Relaxed crystal structures

Li3H2 (R-3m), relaxed in vdW-DF-cx:
{"group": "R-3m", "cell": {"a": 2.858, "c": 22.221}, "sites": [["Li", "3a", 0, 0, 0], ["Li", "6c", 0, 0, 0.2266], ["H", "6c", 0, 0, 0.3873]]}

Li2PdH2 (I4/mmm), relaxed in vdW-DF-cx:
{"group": "I4/mmm", "cell": {"a": 3.085, "c": 10.292}, "sites": [["Pd", "2a", 0, 0, 0], ["H", "4e", 0, 0, 0.1634], ["Li", "4e", 0, 0, 0.3537]]}

LiPdH (P4/mmm), relaxed in vdW-DF-cx:
{"group": "P4/mmm", "cell": {"a": 2.905, "c": 3.517}, "sites": [["Pd", "1a", 0, 0, 0], ["H", "1b", 0, 0, 0.5], ["Li", "1d", 0.5, 0.5, 0.5]]}

LiPtH (P4/mmm), relaxed in vdW-DF-cx:
{"group": "P4/mmm", "cell": {"a": 2.844, "c": 3.576}, "sites": [["Pt", "1a", 0, 0, 0], ["H", "1b", 0, 0, 0.5], ["Li", "1d", 0.5, 0.5, 0.5]]}

Li2PdPtH2 (P4/mmm), relaxed in vdW-DF-cx:
{"group": "P4/mmm", "cell": {"a": 4.085, "c": 3.525}, "sites": [["Pt", "1a", 0, 0, 0], ["Pd", "1c", 0.5, 0.5, 0], ["H", "1b", 0, 0, 0.5], ["H", "1d", 0.5, 0.5, 0.5], ["Li", "2e", 0, 0.5, 0.5]]}

LiRhH (P4/mmm), relaxed in vdW-DF-cx:
{"group": "P4/mmm", "cell": {"a": 2.786, "c": 3.531}, "sites": [["Rh", "1a", 0, 0, 0], ["H", "1b", 0, 0, 0.5], ["Li", "1d", 0.5, 0.5, 0.5]]}

LiRhH (P4/mmm), relaxed in vdW-DF-cx:
{"group": "P4/mmm", "cell": {"a": 2.701, "c": 3.996}, "sites": [["Rh", "1a", 0, 0, 0], ["H", "1c", 0.5, 0.5, 0], ["Li", "1d", 0.5, 0.5, 0.5]]}

Li4PdPt3H4 (P4/mmm), relaxed in vdW-DF-cx:
{"group": "P4/mmm", "cell": {"a": 5.716, "c": 3.559}, "sites": [["Pd", "1a", 0, 0, 0], ["Pt", "1c", 0.5, 0.5, 0], ["Pt", "2f", 0, 0.5, 0], ["H", "1b", 0, 0, 0.5], ["H", "1d", 0.5, 0.5, 0.5], ["H", "2e", 0, 0.5, 0.5], ["Li", "4k", 0.2503, 0.2503, 0.5]]}

Li4Pt3AuH4 (P4/mmm), relaxed in vdW-DF-cx:
{"group": "P4/mmm", "cell": {"a": 5.747, "c": 3.601}, "sites": [["Au", "1a", 0, 0, 0], ["Pt", "1c", 0.5, 0.5, 0], ["Pt", "2f", 0, 0.5, 0], ["H", "1b", 0, 0, 0.5], ["H", "1d", 0.5, 0.5, 0.5], ["H", "2e", 0, 0.5, 0.5], ["Li", "4k", 0.254, 0.254, 0.5]]}

LiAu (Pm-3m), relaxed in vdW-DF-cx:
{"group": "Pm-3m", "cell": {"a": 3.083}, "sites": [["Au", "1a", 0, 0, 0], ["Li", "1b", 0.5, 0.5, 0.5]]}

Li4PdPt3H4 (P4/mmm), relaxed in vdW-DF-cx:
{"group": "P4/mmm", "cell": {"a": 4.043, "c": 7.123}, "sites": [["Pd", "1a", 0, 0, 0], ["Pt", "1b", 0, 0, 0.5], ["Pt", "1c", 0.5, 0.5, 0], ["Pt", "1d", 0.5, 0.5, 0.5], ["H", "2g", 0, 0, 0.2546], ["H", "2h", 0.5, 0.5, 0.2491], ["Li", "4i", 0, 0.5, 0.2513]]}

Li4PdPt3H4 (P4mm), relaxed in vdW-DF-cx:
{"group": "P4mm", "cell": {"a": 2.889, "c": 13.77}, "sites": [["Pd", "1a", 0, 0, 0], ["Pt", "1a", 0, 0, 0.2657], ["Pt", "1a", 0, 0, 0.4724], ["Pt", "1a", 0, 0, 0.7303], ["H", "1b", 0.5, 0.5, -0.0012], ["H", "1a", 0, 0, 0.1417], ["H", "1a", 0, 0, 0.6042], ["H", "1a", 0, 0, 0.8544], ["Li", "1b", 0.5, 0.5, 0.1442], ["Li", "1b", 0.5, 0.5, 0.3696], ["Li", "1b", 0.5, 0.5, 0.6013], ["Li", "1b", 0.5, 0.5, 0.8529]]}
